Relaxed crystal structures

Zn16Si16CSb31 (C2), relaxed in HSEsol:
{"group": "C2", "cell": {"a": 26.005, "b": 12.033, "c": 12.01, "beta": 117.22}, "sites": [["Zn", "4c", 0.0476, 0, 0.14], ["Zn", "4c", 0.0616, 0.4635, 0.6921], ["Zn", "4c", 0.0624, 0.4674, 0.1905], ["Zn", "4c", 0.0619, 0.9666, 0.69], ["Zn", "4c", 0.184, 0.2125, 0.8157], ["Zn", "4c", 0.1858, 0.216, 0.3127], ["Zn", "4c", 0.1859, 0.7203, 0.3076], ["Zn", "4c", 0.188, 0.7147, 0.8129], ["Si", "4c", 0.0483, 0.1946, 0.9515], ["Si", "4c", 0.0621, 0.7185, 0.9379], ["Si", "4c", 0.0624, 0.7211, 0.4352], ["Si", "4c", 0.0625, 0.2164, 0.4361], ["Si", "4c", 0.1853, 0.4605, 0.0633], ["Si", "4c", 0.1861, 0.9644, 0.0607], ["Si", "4c", 0.1865, 0.9676, 0.5587], ["Si", "4c", 0.1876, 0.4664, 0.5643], ["C", "2a", 0, 0.1142, 0], ["Sb", "2a", 0, 0.5939, 0], ["Sb", "2b", 0, 0.0942, 0.5], ["Sb", "2b", 0, 0.5957, 0.5], ["Sb", "4c", 0.0008, 0.328, 0.76], ["Sb", "4c", 0.0021, 0.8454, 0.2433], ["Sb", "4c", 0.1187, 0.0927, 0.8848], ["Sb", "4c", 0.1199, 0.3346, 0.1193], ["Sb", "4c", 0.1198, 0.8498, 0.1209], ["Sb", "4c", 0.1208, 0.0877, 0.369], ["Sb", "4c", 0.1244, 0.3401, 0.6226], ["Sb", "4c", 0.1251, 0.5908, 0.8808], ["Sb", "4c", 0.1253, 0.8424, 0.6236], ["Sb", "4c", 0.1255, 0.5927, 0.3797], ["Sb", "4c", 0.2485, 0.0873, 0.2483], ["Sb", "4c", 0.2498, 0.0878, 0.7518], ["Sb", "4c", 0.2495, 0.3431, 0.9996], ["Sb", "4c", 0.2498, 0.3435, 0.5003]]}

Zn16PbSi16Sb31 (C2), relaxed in HSEsol:
{"group": "C2", "cell": {"a": 26.297, "b": 12.15, "c": 12.127, "beta": 117.27}, "sites": [["Zn", "4c", 0.0623, 0, 0.9378], ["Zn", "4c", 0.0631, 0.4971, 0.4379], ["Zn", "4c", 0.0629, 0.9989, 0.4385], ["Zn", "4c", 0.0639, 0.5058, 0.9354], ["Zn", "4c", 0.187, 0.2469, 0.0635], ["Zn", "4c", 0.1883, 0.2479, 0.5647], ["Zn", "4c", 0.1877, 0.7472, 0.5632], ["Zn", "4c", 0.1878, 0.749, 0.0618], ["Pb", "2a", 0, 0.379, 0], ["Si", "4c", 0.0619, 0.2476, 0.6878], ["Si", "4c", 0.0624, 0.2498, 0.1873], ["Si", "4c", 0.0624, 0.7499, 0.6864], ["Si", "4c", 0.0628, 0.7493, 0.1883], ["Si", "4c", 0.1873, 0.4971, 0.3132], ["Si", "4c", 0.1872, 0.4978, 0.8132], ["Si", "4c", 0.1875, 0.998, 0.8127], ["Si", "4c", 0.1878, 0.9973, 0.3129], ["Sb", "2a", 0, 0.8698, 0], ["Sb", "2b", 0, 0.3692, 0.5], ["Sb", "2b", 0, 0.871, 0.5], ["Sb", "4c", 0.0011, 0.1259, 0.2513], ["Sb", "4c", 0.0005, 0.6285, 0.2527], ["Sb", "4c", 0.1243, 0.3723, 0.8727], ["Sb", "4c", 0.125, 0.1225, 0.1311], ["Sb", "4c", 0.1252, 0.1235, 0.6296], ["Sb", "4c", 0.1249, 0.6227, 0.6291], ["Sb", "4c", 0.1254, 0.873, 0.373], ["Sb", "4c", 0.1246, 0.8736, 0.8714], ["Sb", "4c", 0.1258, 0.3711, 0.374], ["Sb", "4c", 0.1259, 0.6245, 0.1308], ["Sb", "4c", 0.25, 0.1193, 0.0001], ["Sb", "4c", 0.25, 0.1188, 0.5003], ["Sb", "4c", 0.2499, 0.3765, 0.2498], ["Sb", "4c", 0.25, 0.3766, 0.7511]]}

Zn16Si17Sb31 (C2), no spin, relaxed in HSEsol:
{"group": "C2", "cell": {"a": 26.25, "b": 12.097, "c": 12.08, "beta": 117.47}, "sites": [["Zn", "4c", 0.0625, -0.0006, 0.9368], ["Zn", "4c", 0.0622, 0.4988, 0.4357], ["Zn", "4c", 0.0622, 1, 0.436], ["Zn", "4c", 0.0562, 0.4872, 0.9432], ["Zn", "4c", 0.1864, 0.2491, 0.0609], ["Zn", "4c", 0.1865, 0.2504, 0.5593], ["Zn", "4c", 0.1878, 0.7493, 0.563], ["Zn", "4c", 0.1871, 0.7479, 0.0631], ["Si", "2a", 0, 0.3667, 0], ["Si", "4c", 0.0625, 0.2489, 0.6884], ["Si", "4c", 0.0576, 0.2564, 0.1734], ["Si", "4c", 0.0625, 0.7477, 0.6882], ["Si", "4c", 0.0625, 0.7482, 0.1873], ["Si", "4c", 0.1867, 0.4996, 0.3117], ["Si", "4c", 0.1871, 0.4984, 0.8129], ["Si", "4c", 0.1877, 0.999, 0.8122], ["Si", "4c", 0.1869, 1.0004, 0.3111], ["Sb", "2a", 0, 0.8709, 0], ["Sb", "2b", 0, 0.3705, 0.5], ["Sb", "2b", 0, 0.8701, 0.5], ["Sb", "4c", 0.0005, 0.1299, 0.2482], ["Sb", "4c", -0.001, 0.6251, 0.2459], ["Sb", "4c", 0.1233, 0.376, 0.872], ["Sb", "4c", 0.1235, 0.1259, 0.1273], ["Sb", "4c", 0.125, 0.1245, 0.6281], ["Sb", "4c", 0.125, 0.6236, 0.6277], ["Sb", "4c", 0.1251, 0.874, 0.3714], ["Sb", "4c", 0.1252, 0.8738, 0.8716], ["Sb", "4c", 0.1231, 0.3729, 0.366], ["Sb", "4c", 0.1234, 0.6216, 0.1247], ["Sb", "4c", 0.2499, 0.1211, 0.0001], ["Sb", "4c", 0.2499, 0.1207, 0.5001], ["Sb", "4c", 0.2493, 0.3776, 0.2493], ["Sb", "4c", 0.2499, 0.3773, 0.7493]]}

Zn16Si16Sb31O (C2), relaxed in HSEsol:
{"group": "C2", "cell": {"a": 26.152, "b": 12.164, "c": 12.072, "beta": 117.15}, "sites": [["Zn", "4c", 0.0627, 0, 0.1908], ["Zn", "4c", 0.064, 0.0081, 0.6933], ["Zn", "4c", 0.0645, 0.5105, 0.1914], ["Zn", "4c", 0.0704, 0.4813, 0.7116], ["Zn", "4c", 0.1836, 0.7524, 0.3163], ["Zn", "4c", 0.1875, 0.7571, 0.8099], ["Zn", "4c", 0.188, 0.2551, 0.313], ["Zn", "4c", 0.1902, 0.2538, 0.8126], ["Si", "4c", 0.0482, 0.752, 0.4511], ["Si", "4c", 0.0624, 0.2509, 0.4365], ["Si", "4c", 0.0617, 0.7552, 0.9354], ["Si", "4c", 0.0628, 0.2526, 0.9418], ["Si", "4c", 0.1866, 0.0022, 0.5625], ["Si", "4c", 0.1873, 0.0048, 0.0634], ["Si", "4c", 0.187, 0.5045, 0.0609], ["Si", "4c", 0.1867, 0.5069, 0.5596], ["Sb", "2a", 0, 0.1258, 0], ["Sb", "2a", 0, 0.6332, 0], ["Sb", "2b", 0, 0.1305, 0.5], ["Sb", "4c", 0.0003, 0.8734, 0.7453], ["Sb", "4c", 0.0026, 0.3713, 0.2464], ["Sb", "4c", 0.1176, 0.6352, 0.3872], ["Sb", "4c", 0.1223, 0.8796, 0.6211], ["Sb", "4c", 0.1249, 0.3808, 0.1228], ["Sb", "4c", 0.1248, 0.6312, 0.876], ["Sb", "4c", 0.1249, 0.8772, 0.1212], ["Sb", "4c", 0.1256, 0.1274, 0.3779], ["Sb", "4c", 0.1261, 0.376, 0.618], ["Sb", "4c", 0.1267, 0.1326, 0.8813], ["Sb", "4c", 0.2477, 0.6245, 0.252], ["Sb", "4c", 0.2496, 0.6252, 0.7492], ["Sb", "4c", 0.2495, 0.8834, 0.0001], ["Sb", "4c", 0.2496, 0.8829, 0.4994], ["O", "2b", 0, 0.7123, 0.5]]}

Zn16Si16Sb31N (C2), relaxed in HSEsol:
{"group": "C2", "cell": {"a": 26.2, "b": 11.953, "c": 11.923, "beta": 116.69}, "sites": [["Zn", "4c", 0.049, 0, 0.6473], ["Zn", "4c", 0.0617, 0.468, 0.193], ["Zn", "4c", 0.0623, 0.473, 0.6906], ["Zn", "4c", 0.0627, 0.9719, 0.1892], ["Zn", "4c", 0.1835, 0.217, 0.3156], ["Zn", "4c", 0.1859, 0.725, 0.8072], ["Zn", "4c", 0.1872, 0.2208, 0.814], ["Zn", "4c", 0.1877, 0.7191, 0.3127], ["Si", "4c", 0.0477, 0.1983, 0.4538], ["Si", "4c", 0.0621, 0.2211, 0.9359], ["Si", "4c", 0.0622, 0.7223, 0.4379], ["Si", "4c", 0.0629, 0.7256, 0.9356], ["Si", "4c", 0.1853, 0.4636, 0.563], ["Si", "4c", 0.1865, 0.9717, 0.0571], ["Si", "4c", 0.1872, 0.471, 0.0643], ["Si", "4c", 0.1867, 0.9692, 0.5618], ["Sb", "2a", 0, 0.0981, 0], ["Sb", "2a", 0, 0.5997, 0], ["Sb", "2b", 0, 0.598, 0.5], ["Sb", "4c", 0.0005, 0.3317, 0.2616], ["Sb", "4c", 0.0006, 0.8496, 0.7437], ["Sb", "4c", 0.1181, 0.0959, 0.3861], ["Sb", "4c", 0.1198, 0.3379, 0.622], ["Sb", "4c", 0.1197, 0.8545, 0.6199], ["Sb", "4c", 0.1212, 0.0947, 0.8682], ["Sb", "4c", 0.1241, 0.3443, 0.1227], ["Sb", "4c", 0.1253, 0.5947, 0.3809], ["Sb", "4c", 0.1257, 0.597, 0.8791], ["Sb", "4c", 0.1257, 0.8469, 0.1239], ["Sb", "4c", 0.2491, 0.0922, 0.7488], ["Sb", "4c", 0.2496, 0.0918, 0.2519], ["Sb", "4c", 0.2496, 0.3461, 0.4994], ["Sb", "4c", 0.2498, 0.3478, 0.0017], ["N", "2b", 0, 0.1222, 0.5]]}

Zn16Si16Sb31As (C2), relaxed in HSEsol:
{"group": "C2", "cell": {"a": 26.473, "b": 12.011, "c": 12.004, "beta": 116.89}, "sites": [["Zn", "4c", 0.0586, 0, 0.6762], ["Zn", "4c", 0.0623, 0.491, 0.1888], ["Zn", "4c", 0.0624, 0.9916, 0.1876], ["Zn", "4c", 0.0625, 0.4924, 0.6881], ["Zn", "4c", 0.1865, 0.2406, 0.3133], ["Zn", "4c", 0.1875, 0.2415, 0.8132], ["Zn", "4c", 0.187, 0.7429, 0.8108], ["Zn", "4c", 0.1875, 0.7413, 0.3125], ["Si", "4c", 0.0592, 0.2365, 0.4412], ["Si", "4c", 0.0625, 0.7421, 0.4376], ["Si", "4c", 0.0625, 0.2417, 0.9374], ["Si", "4c", 0.0626, 0.743, 0.9368], ["Si", "4c", 0.187, 0.4899, 0.5626], ["Si", "4c", 0.1874, 0.4917, 0.0629], ["Si", "4c", 0.1873, 0.9911, 0.5625], ["Si", "4c", 0.1872, 0.9919, 0.061], ["Sb", "2a", 0, 0.1196, 0], ["Sb", "2a", 0, 0.6202, 0], ["Sb", "2b", 0, 0.6197, 0.5], ["Sb", "4c", 0.0001, 0.3613, 0.7476], ["Sb", "4c", 0.0002, 0.8656, 0.7482], ["Sb", "4c", 0.1233, 0.1163, 0.3798], ["Sb", "4c", 0.124, 0.1164, 0.8755], ["Sb", "4c", 0.1239, 0.3648, 0.6223], ["Sb", "4c", 0.1236, 0.8691, 0.6215], ["Sb", "4c", 0.1248, 0.3665, 0.1223], ["Sb", "4c", 0.1251, 0.6164, 0.3786], ["Sb", "4c", 0.1252, 0.6171, 0.8782], ["Sb", "4c", 0.1252, 0.8669, 0.1224], ["Sb", "4c", 0.2499, 0.1135, 0.2504], ["Sb", "4c", 0.2498, 0.1136, 0.7498], ["Sb", "4c", 0.25, 0.3694, 0.0005], ["Sb", "4c", 0.2499, 0.3689, 0.4998], ["As", "2b", 0, 0.1244, 0.5]]}

Zn16SnSi16Sb31 (C2), relaxed in HSEsol:
{"group": "C2", "cell": {"a": 26.308, "b": 12.134, "c": 12.116, "beta": 117.37}, "sites": [["Zn", "4c", 0.0613, 0, 0.938], ["Zn", "4c", 0.0624, 0.5005, 0.9377], ["Zn", "4c", 0.0627, 0.4995, 0.4383], ["Zn", "4c", 0.0626, 0.9986, 0.4368], ["Zn", "4c", 0.1867, 0.7486, 0.0623], ["Zn", "4c", 0.1876, 0.2495, 0.0621], ["Zn", "4c", 0.1877, 0.2487, 0.5631], ["Zn", "4c", 0.1879, 0.7493, 0.5632], ["Sn", "2a", 0, 0.8736, 0], ["Si", "4c", 0.0624, 0.2499, 0.6871], ["Si", "4c", 0.0623, 0.749, 0.6881], ["Si", "4c", 0.0618, 0.7509, 0.1858], ["Si", "4c", 0.0627, 0.2495, 0.1879], ["Si", "4c", 0.187, 0.9989, 0.3124], ["Si", "4c", 0.1873, 0.9988, 0.8126], ["Si", "4c", 0.1876, 0.4986, 0.3127], ["Si", "4c", 0.1876, 0.4992, 0.8127], ["Sb", "2a", 0, 0.3709, 0], ["Sb", "2b", 0, 0.3711, 0.5], ["Sb", "2b", 0, 0.8705, 0.5], ["Sb", "4c", 0.0002, 0.1282, 0.7499], ["Sb", "4c", 0.0007, 0.6273, 0.2511], ["Sb", "4c", 0.1243, 0.8748, 0.8722], ["Sb", "4c", 0.1249, 0.1239, 0.6284], ["Sb", "4c", 0.1252, 0.1248, 0.1285], ["Sb", "4c", 0.1252, 0.3741, 0.3725], ["Sb", "4c", 0.1248, 0.3746, 0.8715], ["Sb", "4c", 0.1248, 0.6241, 0.1304], ["Sb", "4c", 0.1252, 0.6246, 0.629], ["Sb", "4c", 0.1252, 0.8729, 0.3724], ["Sb", "4c", 0.25, 0.1201, 0.4998], ["Sb", "4c", 0.25, 0.1208, 0.9997], ["Sb", "4c", 0.25, 0.3775, 0.2495], ["Sb", "4c", 0.2497, 0.8777, 0.2496]]}

Zn16GeSi16Sb31 (C2), relaxed in HSEsol:
{"group": "C2", "cell": {"a": 26.243, "b": 12.103, "c": 12.088, "beta": 117.38}, "sites": [["Zn", "4c", 0.0575, 0, 0.173], ["Zn", "4c", 0.0623, 0.4898, 0.6884], ["Zn", "4c", 0.0623, 0.991, 0.6887], ["Zn", "4c", 0.0625, 0.4899, 0.1881], ["Zn", "4c", 0.1865, 0.2409, 0.3117], ["Zn", "4c", 0.1868, 0.2396, 0.8134], ["Zn", "4c", 0.1871, 0.7415, 0.3113], ["Zn", "4c", 0.1878, 0.7405, 0.8126], ["Ge", "2a", 0, 0.1204, 0], ["Si", "4c", 0.0583, 0.2339, 0.9412], ["Si", "4c", 0.0624, 0.2409, 0.4367], ["Si", "4c", 0.0625, 0.7412, 0.9376], ["Si", "4c", 0.0625, 0.7416, 0.4369], ["Si", "4c", 0.187, 0.4897, 0.0626], ["Si", "4c", 0.1867, 0.9903, 0.0615], ["Si", "4c", 0.1872, 0.9913, 0.5615], ["Si", "4c", 0.1877, 0.4907, 0.563], ["Sb", "2a", 0, 0.6188, 0], ["Sb", "2b", 0, 0.1192, 0.5], ["Sb", "2b", 0, 0.6193, 0.5], ["Sb", "4c", 0.0007, 0.3602, 0.7526], ["Sb", "4c", 0.0008, 0.8639, 0.2486], ["Sb", "4c", 0.1235, 0.117, 0.8797], ["Sb", "4c", 0.1236, 0.1143, 0.3753], ["Sb", "4c", 0.1237, 0.364, 0.1194], ["Sb", "4c", 0.1237, 0.8675, 0.1219], ["Sb", "4c", 0.125, 0.3653, 0.6218], ["Sb", "4c", 0.1251, 0.6158, 0.3785], ["Sb", "4c", 0.1251, 0.6158, 0.8786], ["Sb", "4c", 0.125, 0.8661, 0.6221], ["Sb", "4c", 0.2494, 0.1121, 0.2494], ["Sb", "4c", 0.2499, 0.1123, 0.7503], ["Sb", "4c", 0.25, 0.3687, 0.4997], ["Sb", "4c", 0.2499, 0.3691, 0.9997]]}

Zn16Si16Sb31P (C2), relaxed in HSEsol:
{"group": "C2", "cell": {"a": 26.426, "b": 12.001, "c": 11.988, "beta": 116.85}, "sites": [["Zn", "4c", 0.0562, 0, 0.6693], ["Zn", "4c", 0.0621, 0.486, 0.1894], ["Zn", "4c", 0.0623, 0.9869, 0.1877], ["Zn", "4c", 0.0626, 0.4882, 0.6885], ["Zn", "4c", 0.1859, 0.2355, 0.3138], ["Zn", "4c", 0.1874, 0.2366, 0.8136], ["Zn", "4c", 0.1868, 0.7389, 0.81], ["Zn", "4c", 0.1875, 0.7363, 0.3125], ["Si", "4c", 0.0575, 0.2293, 0.4432], ["Si", "4c", 0.0625, 0.7378, 0.4377], ["Si", "4c", 0.0626, 0.237, 0.9372], ["Si", "4c", 0.0627, 0.7392, 0.9364], ["Si", "4c", 0.1868, 0.4844, 0.5627], ["Si", "4c", 0.1874, 0.4871, 0.0631], ["Si", "4c", 0.1872, 0.9861, 0.5626], ["Si", "4c", 0.187, 0.9874, 0.0602], ["Sb", "2a", 0, 0.1149, 0], ["Sb", "2a", 0, 0.6159, 0], ["Sb", "2b", 0, 0.615, 0.5], ["Sb", "4c", 0.0001, 0.3555, 0.7464], ["Sb", "4c", 0.0004, 0.862, 0.7472], ["Sb", "4c", 0.1234, 0.1112, 0.8739], ["Sb", "4c", 0.1225, 0.1115, 0.3808], ["Sb", "4c", 0.1234, 0.3592, 0.6226], ["Sb", "4c", 0.1228, 0.8657, 0.6215], ["Sb", "4c", 0.1247, 0.3616, 0.1224], ["Sb", "4c", 0.1251, 0.6116, 0.379], ["Sb", "4c", 0.1254, 0.6126, 0.8784], ["Sb", "4c", 0.1252, 0.8624, 0.1226], ["Sb", "4c", 0.2498, 0.1087, 0.2506], ["Sb", "4c", 0.2497, 0.1088, 0.7497], ["Sb", "4c", 0.2499, 0.3639, 0.4998], ["Sb", "4c", 0.25, 0.3646, 0.0007], ["P", "2b", 0, 0.1231, 0.5]]}

ZnSiP2 (I-42d), no spin, relaxed in HSEsol:
{"group": "I-42d", "cell": {"a": 5.359, "c": 10.403}, "sites": [["Zn", "4a", 0, 0, 0], ["Si", "4b", 0, 0, 0.5], ["P", "8d", 0.2679, 0.25, 0.125]]}

Zn16Si16Sb31N (P1), no spin, relaxed in HSEsol:
{"group": "P1", "cell": {"a": 14.404, "b": 12.001, "c": 11.957, "alpha": 90.35, "beta": 114.19, "gamma": 65.52}, "sites": [["Zn", "1a", 0.13, 0.901, 0.697], ["Zn", "1a", 0.889, 0.083, 0.3375], ["Zn", "1a", 0.1128, 0.4284, 0.1751], ["Zn", "1a", 0.865, 0.5533, 0.7901], ["Zn", "1a", 0.1123, 0.435, 0.6743], ["Zn", "1a", 0.8608, 0.5615, 0.2898], ["Zn", "1a", 0.1116, 0.934, 0.1728], ["Zn", "1a", 0.8588, 0.0649, 0.7918], ["Zn", "1a", 0.3518, 0.0592, 0.2981], ["Zn", "1a", 0.6197, 0.4259, 0.6647], ["Zn", "1a", 0.3668, 0.5529, 0.7951], ["Zn", "1a", 0.6162, 0.9373, 0.1762], ["Zn", "1a", 0.362, 0.0601, 0.7931], ["Zn", "1a", 0.6137, 0.4322, 0.1686], ["Zn", "1a", 0.3641, 0.5553, 0.2962], ["Zn", "1a", 0.6124, 0.9318, 0.6695], ["Si", "1a", 0.0748, 0.1864, 0.4278], ["Si", "1a", 0.8871, 0.2794, 0.5207], ["Si", "1a", 0.11, 0.1833, 0.917], ["Si", "1a", 0.8617, 0.3099, 0.0442], ["Si", "1a", 0.1105, 0.6821, 0.4165], ["Si", "1a", 0.8629, 0.8081, 0.5427], ["Si", "1a", 0.1145, 0.6801, 0.9264], ["Si", "1a", 0.8625, 0.813, 0.0483], ["Si", "1a", 0.3575, 0.3027, 0.5457], ["Si", "1a", 0.616, 0.6769, 0.4209], ["Si", "1a", 0.3655, 0.8069, 0.0483], ["Si", "1a", 0.616, 0.1805, 0.9256], ["Si", "1a", 0.3624, 0.3073, 0.0472], ["Si", "1a", 0.6129, 0.683, 0.9185], ["Si", "1a", 0.3602, 0.8103, 0.5431], ["Si", "1a", 0.6136, 0.1803, 0.421], ["Sb", "1a", -0.0127, 0.1225, -0.0165], ["Sb", "1a", -0.0125, 0.6202, -0.0124], ["Sb", "1a", -0.0118, 0.6206, 0.4829], ["Sb", "1a", -0.013, 0.3618, 0.2379], ["Sb", "1a", 0.986, 0.3561, 0.7202], ["Sb", "1a", -0.0167, 0.8639, 0.738], ["Sb", "1a", 0.9845, 0.8769, 0.2411], ["Sb", "1a", 0.2198, 1.006, 0.3688], ["Sb", "1a", 0.7513, 0.2406, 0.594], ["Sb", "1a", 0.2249, 0.244, 0.6025], ["Sb", "1a", 0.7431, 0.4894, 0.3591], ["Sb", "1a", 0.2397, 0.7386, 0.602], ["Sb", "1a", 0.7503, 1.0002, 0.3639], ["Sb", "1a", 0.2405, 0.9948, 0.8636], ["Sb", "1a", 0.7448, 0.2408, 0.1124], ["Sb", "1a", 0.2358, 0.2432, 0.104], ["Sb", "1a", 0.738, 0.4938, 0.8582], ["Sb", "1a", 0.2396, 0.4912, 0.3628], ["Sb", "1a", 0.7387, 0.7441, 0.6037], ["Sb", "1a", 0.2398, 0.4943, 0.8638], ["Sb", "1a", 0.7352, 0.7492, 0.1032], ["Sb", "1a", 0.2391, 0.7456, 0.1095], ["Sb", "1a", 0.7377, 0.9955, 0.8598], ["Sb", "1a", 0.4867, 0.867, 0.7323], ["Sb", "1a", 0.4901, 0.3647, 0.2344], ["Sb", "1a", 0.4886, 0.8685, 0.2392], ["Sb", "1a", 0.4922, 0.3604, 0.7318], ["Sb", "1a", 0.486, 0.1208, 0.4821], ["Sb", "1a", 0.4878, 0.6225, 0.4832], ["Sb", "1a", 0.4875, 0.1224, -0.0159], ["Sb", "1a", 0.4887, 0.6219, 0.9825], ["N", "1a", 0.9702, 0.1737, 0.4583]]}
